Relaxed surfaces of La4ZnTe3 (Cmmm)

Miller indices refer to the conventional cell with roughly a = 9.3 Å, b = 12.9 Å, c = 4.5 Å. A slab's termination, or an adsorbate's site, needn't be the most stable one. Unless it was free, the lattice is the bulk crystal's, which may come from another functional.

A (010) slab (8 La, 6 Te and 2 Zn atoms), relaxed in r2SCAN with the first 8 atoms held:
16
Lattice="4.4417 0 0 0 9.3547 0 0 0 25.4318" pbc="T T F"
Te 2.221 0 6.521
La 0 2.459 6.659
Zn 2.221 4.677 6.675
La 0 6.896 6.659
La 2.221 4.677 9.706
Te 0 2.339 9.802
Te 0 7.016 9.802
La 2.221 0 9.898
Te 2.221 4.677 12.95
Zn 2.221 0 13.041
La 0 2.198 13.06
La 0 7.157 13.06
La 2.221 0 15.985
La 2.221 4.677 16.063
Te 0 2.37 16.462
Te 0 6.984 16.462

A (010) slab with S added as an adsorbate (16 La, 1 S, 12 Te and 4 Zn atoms), relaxed in r2SCAN with the first 16 atoms held:
33
Lattice="8.8834 0 0 0 9.3547 0 0 0 25.4318" pbc="T T F"
Te 0 2.362 6.472
Te 4.442 2.362 6.472
Te 0 6.993 6.472
Te 4.442 6.993 6.472
La 2.221 4.677 6.807
La 6.663 4.677 6.807
La 2.221 0 6.955
La 6.663 0 6.955
Zn 2.221 0 9.898
Zn 6.663 0 9.898
La 0 2.215 9.898
La 4.442 2.215 9.898
Te 2.221 4.677 9.898
Te 6.663 4.677 9.898
La 0 7.14 9.898
La 4.442 7.14 9.898
La 2.221 0 13.085
La 6.675 0 13.081
Te 0.002 2.327 13.132
Te 4.445 2.337 13.099
Te 0.002 7.028 13.132
Te 4.445 7.018 13.099
La 2.206 4.677 13.23
La 6.698 4.677 13.183
La 4.364 2.319 16.223
Zn 2.283 4.677 16.192
Zn 6.319 4.677 16.214
La 4.364 7.036 16.223
Te 2.075 0 16.421
Te 6.636 0 16.443
La 8.801 2.565 16.361
La 8.801 6.789 16.361
S 0.696 4.677 17.962

A (010) slab with S added as an adsorbate (16 La, 1 S, 12 Te and 4 Zn atoms), relaxed in r2SCAN with the first 16 atoms held:
33
Lattice="8.8834 0 0 0 9.3547 0 0 0 25.4318" pbc="T T F"
Te 0 2.362 6.472
Te 4.442 2.362 6.472
Te 0 6.993 6.472
Te 4.442 6.993 6.472
La 2.221 4.677 6.807
La 6.663 4.677 6.807
La 2.221 0 6.955
La 6.663 0 6.955
Zn 2.221 0 9.898
Zn 6.663 0 9.898
La 0 2.215 9.898
La 4.442 2.215 9.898
Te 2.221 4.677 9.898
Te 6.663 4.677 9.898
La 0 7.14 9.898
La 4.442 7.14 9.898
La 2.235 0 13.07
La 6.648 0 13.07
Te 0 2.308 13.097
Te 4.442 2.361 13.107
Te 0 7.047 13.097
Te 4.442 6.994 13.107
La 2.177 4.678 13.238
La 6.706 4.678 13.238
La 4.442 2.399 16.228
La 4.442 6.956 16.228
La 0 2.409 16.285
Zn 2.208 4.678 16.339
Zn 6.676 4.678 16.339
La 0 6.946 16.285
Te 2.231 0 16.425
Te 6.653 0 16.425
S 0 4.678 17.834

A (201) slab (12 La, 9 Te and 3 Zn atoms), relaxed in r2SCAN:
24
Lattice="9.1318 0 0 -0.0194 9.1318 0 0 0 22.2522" pbc="T T F"
Te 5.664 1.091 7.685
Te 1.079 5.667 7.685
Te 1.07 1.072 7.792
La 7.892 3.429 8.039
La 3.413 7.899 8.039
La 7.864 7.881 8.032
La 3.395 3.402 8.137
Zn 5.64 5.652 8.129
La 1.285 1.288 11.103
La 5.679 1.285 11.126
Zn 3.476 3.483 11.126
Te 8.042 3.483 11.126
La 1.273 5.682 11.126
La 5.667 5.679 11.149
Te 3.466 8.049 11.126
Te 8.032 8.049 11.126
Zn 1.312 1.315 14.123
La 3.557 3.565 14.115
La 8.192 3.537 14.213
La 3.52 8.199 14.213
La 8.2 8.217 14.221
Te 5.882 5.894 14.46
Te 5.873 1.3 14.567
Te 1.288 5.875 14.567

A (201) slab with S added as an adsorbate (12 La, 1 S, 9 Te and 3 Zn atoms), relaxed in r2SCAN with the first 15 atoms held:
25
Lattice="9.1318 0 0 -0.0194 9.1318 0 0 0 22.2522" pbc="T T F"
Te 5.664 1.091 6.435
Te 1.079 5.667 6.435
Te 1.07 1.072 6.542
La 7.892 3.429 6.789
La 3.413 7.899 6.789
La 7.864 7.881 6.782
La 3.395 3.402 6.887
Zn 5.64 5.652 6.879
La 5.679 1.285 9.876
Zn 3.476 3.483 9.876
Te 8.042 3.483 9.876
La 1.273 5.682 9.876
La 5.667 5.679 9.899
Te 3.466 8.049 9.876
Te 8.032 8.049 9.876
La 1.279 1.272 9.857
Zn 1.238 1.371 12.771
La 3.584 3.506 12.818
La 8.067 3.474 12.943
La 3.336 8.151 13.106
La 8.297 8.163 13.128
Te 1.243 5.654 13.192
Te 5.839 5.881 13.231
Te 5.828 1.184 13.3
S 1.283 0.032 14.693

A (201) slab with S added as an adsorbate (12 La, 1 S, 9 Te and 3 Zn atoms), relaxed in r2SCAN with the first 15 atoms held:
25
Lattice="9.1318 0 0 -0.0194 9.1318 0 0 0 22.2522" pbc="T T F"
Te 5.664 1.091 6.435
Te 1.079 5.667 6.435
Te 1.07 1.072 6.542
La 7.892 3.429 6.789
La 3.413 7.899 6.789
La 7.864 7.881 6.782
La 3.395 3.402 6.887
Zn 5.64 5.652 6.879
La 5.679 1.285 9.876
Zn 3.476 3.483 9.876
Te 8.042 3.483 9.876
La 1.273 5.682 9.876
La 5.667 5.679 9.899
Te 3.466 8.049 9.876
Te 8.032 8.049 9.876
La 1.272 1.274 9.761
Zn 1.414 1.417 12.556
La 3.602 3.609 12.841
La 8.217 3.327 13.046
La 3.31 8.224 13.046
La 8.25 8.267 13.093
Te 5.889 5.901 13.215
Te 5.762 1.232 13.277
Te 1.22 5.764 13.277
S 0.75 0.752 14.647
